Relaxed point defects in TiW3 (Fm-3m)

Each is one defect in a periodic cell, named by the atoms that it adds and removes. Nearby atoms may have rearranged, and its site needn't be the most stable one. Unless it was free, the lattice is the bulk crystal's, which may come from another functional.

Ga in place of one Ti atom (GaTi15W48), relaxed in r2SCAN:
64
Lattice="-6.3196 6.3196 -6.3196 6.3196 6.3196 -6.3196 6.3196 -6.3196 -6.3196" pbc="T T T"
W 4.741 4.741 -14.223
Ti 3.158 3.158 -12.639
W 6.32 3.16 -12.639
W 3.16 6.32 -12.639
W 1.583 1.583 -11.056
W 4.736 1.579 -11.06
W 7.904 1.579 -11.06
W 1.579 4.736 -11.06
W 4.741 4.741 -11.055
W 1.579 7.904 -11.06
W 0 0 -9.497
Ti 3.158 0 -9.482
W 6.32 0 -9.479
Ti 9.482 0 -9.482
Ti 0 3.158 -9.482
W 3.16 3.16 -9.479
Ti 6.32 3.162 -9.477
W 0 6.32 -9.479
Ti 3.162 6.32 -9.477
Ti 0 9.482 -9.482
W 1.579 -1.579 -7.904
W 4.741 -1.584 -7.899
W 7.899 -1.584 -7.899
W -1.579 1.579 -7.904
W 1.579 1.579 -7.904
W 4.741 1.584 -7.899
W 7.899 1.584 -7.899
W -1.584 4.741 -7.899
W 1.584 4.741 -7.899
W 4.736 4.736 -7.903
W -1.584 7.899 -7.899
W 1.584 7.899 -7.899
Ti 3.162 -3.162 -6.32
W 6.32 -3.177 -6.32
Ti 0 0 -6.32
W 3.16 0 -6.32
Ti 6.32 0 -6.32
Ti -3.162 3.162 -6.32
W 0 3.16 -6.32
Ti 3.162 3.162 -6.32
W 6.32 3.177 -6.32
W -3.177 6.32 -6.32
Ti 0 6.32 -6.32
W 3.177 6.32 -6.32
W 4.736 -4.736 -4.736
W 1.579 -1.579 -4.736
W 4.741 -1.584 -4.741
W -1.579 1.579 -4.736
W 1.579 1.579 -4.736
W 4.741 1.584 -4.741
W -4.736 4.736 -4.736
W -1.584 4.741 -4.741
W 1.584 4.741 -4.741
W 4.736 4.736 -4.736
W 3.16 -3.16 -3.16
Ti 3.158 0 -3.158
W -3.16 3.16 -3.16
Ti 0 3.158 -3.158
W 3.16 3.16 -3.16
W 0 0 -3.142
W 1.583 -1.583 -1.583
W -1.583 1.583 -1.583
W 1.583 1.583 -1.583
Ga 0 0 0

Ga in place of one W atom (GaTi16W47), relaxed in r2SCAN:
64
Lattice="-6.3196 6.3196 -6.3196 6.3196 6.3196 -6.3196 6.3196 -6.3196 -6.3196" pbc="T T T"
W 3.159 3.159 -15.796
W 6.302 6.302 -15.781
W 1.58 1.58 -14.202
W 4.74 1.582 -14.219
W 1.582 4.74 -14.219
W 4.738 4.738 -14.217
Ti 6.318 0.004 -12.635
W 9.483 0.001 -12.638
Ti 3.16 3.16 -12.639
W 6.316 3.159 -12.638
Ti 9.481 3.156 -12.635
Ti 0.004 6.318 -12.635
W 3.159 6.316 -12.638
W 0.001 9.483 -12.638
Ti 3.156 9.481 -12.635
W 1.58 -1.563 -11.059
W 4.74 -1.58 -11.057
W -1.563 1.58 -11.059
Ga 1.58 1.58 -11.059
W 4.722 1.58 -11.059
W 7.9 1.58 -11.059
W -1.58 4.74 -11.057
W 1.58 4.722 -11.059
W 4.74 4.74 -11.061
W 1.58 7.9 -11.059
W 3.159 -3.157 -9.481
Ti 3.16 0 -9.48
W 6.316 0.001 -9.481
Ti 9.481 0.004 -9.483
W -3.157 3.159 -9.481
Ti 0 3.16 -9.48
W 3.178 3.178 -9.462
Ti 6.318 3.156 -9.483
W 0.001 6.316 -9.481
Ti 3.156 6.318 -9.483
Ti 0.004 9.481 -9.483
W 1.582 -1.58 -7.9
W 4.738 -1.578 -7.902
W -1.58 1.582 -7.9
W 1.58 1.58 -7.917
W 4.74 1.578 -7.9
W 7.9 1.58 -7.9
W -1.578 4.738 -7.902
W 1.578 4.74 -7.9
W 4.742 4.742 -7.897
W 7.898 4.74 -7.899
W 1.58 7.9 -7.9
W 4.74 7.898 -7.899
W 6.302 -3.142 -6.337
Ti 0.004 0.004 -6.322
W 3.159 0.001 -6.323
W 0.001 3.159 -6.323
Ti 3.156 3.156 -6.322
W -3.142 6.302 -6.337
W 1.58 -1.58 -4.74
W -1.58 1.58 -4.74
W 1.58 1.58 -4.74
W 4.74 1.58 -4.74
W 1.58 4.74 -4.74
W 4.74 4.74 -4.742
W 0.001 0.001 -3.157
Ti 3.156 0.004 -3.158
Ti 0.004 3.156 -3.158
Ti 0 0 0
